Relaxed structures from a DFT study of one Sn atom on free-standing graphene with a six-atom hole (one ring) whose 6 rim atoms are replaced by N

They can include metastable forms and reference structures, such as a clean host or a free molecule. Learned potentials proposed many of the starting structures, and made any amorphous part.

A slab (C60N6Sn), relaxed in r2SCAN+rVV10:
67
Lattice="14.7285 0 0 -7.3642 12.7552 0 0 0 14" pbc="T T F"
Sn 0.296 0.522 6.985
C 3.613 0.722 7
C 6.118 0.7 7.004
C 8.599 0.705 7.007
C 11.115 0.737 7.007
N 2.418 1.417 6.995
C 4.867 1.402 7
C 7.358 1.409 7.005
C 9.841 1.408 7.008
N 12.276 1.417 7.006
N 0.016 2.804 6.997
C 2.443 2.805 6.994
C 4.894 2.829 6.996
C 7.36 2.83 7.004
C 9.828 2.826 7.01
C 12.278 2.775 7.008
C -1.184 3.491 7.004
C 1.206 3.519 6.995
C 3.661 3.533 6.993
C 6.123 3.536 6.999
C 8.589 3.538 7.009
C 11.059 3.529 7.012
C -1.222 4.917 7.006
C 1.227 4.938 6.995
C 3.676 4.96 6.991
C 6.133 4.962 6.998
C 8.588 4.961 7.01
C 11.047 4.951 7.014
C -2.455 5.65 7.012
C 0.001 5.654 7.001
C 2.455 5.664 6.991
C 4.907 5.675 6.993
C 7.36 5.671 7.004
C 9.816 5.671 7.014
C -2.461 7.078 7.013
C -0.001 7.072 7.002
C 2.459 7.088 6.993
C 4.912 7.096 6.994
C 7.361 7.1 7.005
C 9.812 7.093 7.015
C -3.692 7.801 7.015
C -1.231 7.791 7.008
C 1.228 7.794 6.998
C 3.687 7.803 6.994
C 6.141 7.819 7
C 8.583 7.817 7.011
C -3.704 9.228 7.013
C -1.232 9.209 7.009
C 1.229 9.21 7.001
C 3.699 9.229 6.998
C 8.527 9.25 7.011
C 6.195 9.251 7.004
C -2.469 9.926 7.011
C 0 9.919 7.005
C 2.466 9.926 7
N 7.362 9.915 7.009
C -4.922 9.996 7.011
C 4.912 9.992 7.002
N -4.913 11.341 7.007
C -2.475 11.343 7.008
C 0.001 11.337 7.006
C 2.476 11.343 7.004
N 4.904 11.334 7.006
C -3.739 12.022 7.005
C -1.238 12.044 7.006
C 1.234 12.045 7.005
C 3.745 12.011 7.006

A slab (C60N6Sn), relaxed in r2SCAN+rVV10:
67
Lattice="14.7285 0 0 -7.3642 12.7552 0 0 0 14" pbc="T T F"
C 3.626 0.747 6.976
C 6.136 0.713 6.982
C 8.609 0.714 7.008
C 11.109 0.736 7.024
N 2.467 1.424 6.986
C 4.895 1.415 6.978
C 7.369 1.42 6.996
C 9.846 1.415 7.021
N 12.284 1.417 7.029
N 0.009 2.843 7.023
C 2.458 2.766 6.996
C 4.904 2.832 6.984
C 7.371 2.839 6.997
C 9.84 2.832 7.023
C 12.293 2.762 7.033
C -1.157 3.509 7.031
C 1.176 3.507 7.013
C 3.672 3.529 6.99
C 6.141 3.547 6.988
C 8.603 3.549 7.009
C 11.075 3.53 7.03
C -1.212 4.942 7.028
C 1.23 4.939 7.015
C 3.683 4.954 6.994
C 6.142 4.964 6.987
C 8.602 4.967 7.001
C 11.063 4.957 7.022
C -2.441 5.666 7.022
C 0.009 5.658 7.022
C 2.459 5.661 7.005
C 4.912 5.669 6.988
C 7.372 5.685 6.988
C 9.832 5.68 7.006
C -2.445 7.087 7.006
C 0.011 7.087 7.014
C 2.463 7.083 7.005
C 4.915 7.093 6.988
C 7.37 7.104 6.981
C 9.825 7.108 6.991
C -3.677 7.807 6.991
C -1.218 7.797 7.005
C 1.237 7.796 7.009
C 3.695 7.798 6.997
C 6.144 7.819 6.982
C 8.592 7.84 6.98
C -3.688 9.229 6.977
C -1.218 9.22 6.991
C 1.248 9.222 7.004
C 3.71 9.225 7
C 6.165 9.238 6.983
C 8.554 9.267 6.973
C -2.458 9.932 6.978
C 0.01 9.928 6.995
C 2.477 9.929 7.005
C -4.908 9.984 6.969
C 4.928 9.953 6.995
N 7.354 9.954 6.976
N -4.905 11.341 6.967
C 0.013 11.349 6.992
N 4.953 11.341 7.002
C -2.471 11.35 6.972
C 2.504 11.356 7.008
C -3.745 12.021 6.969
C 3.757 12.037 7.012
C -1.229 12.054 6.98
C 1.253 12.058 7.004
Sn 7.065 12.24 6.981
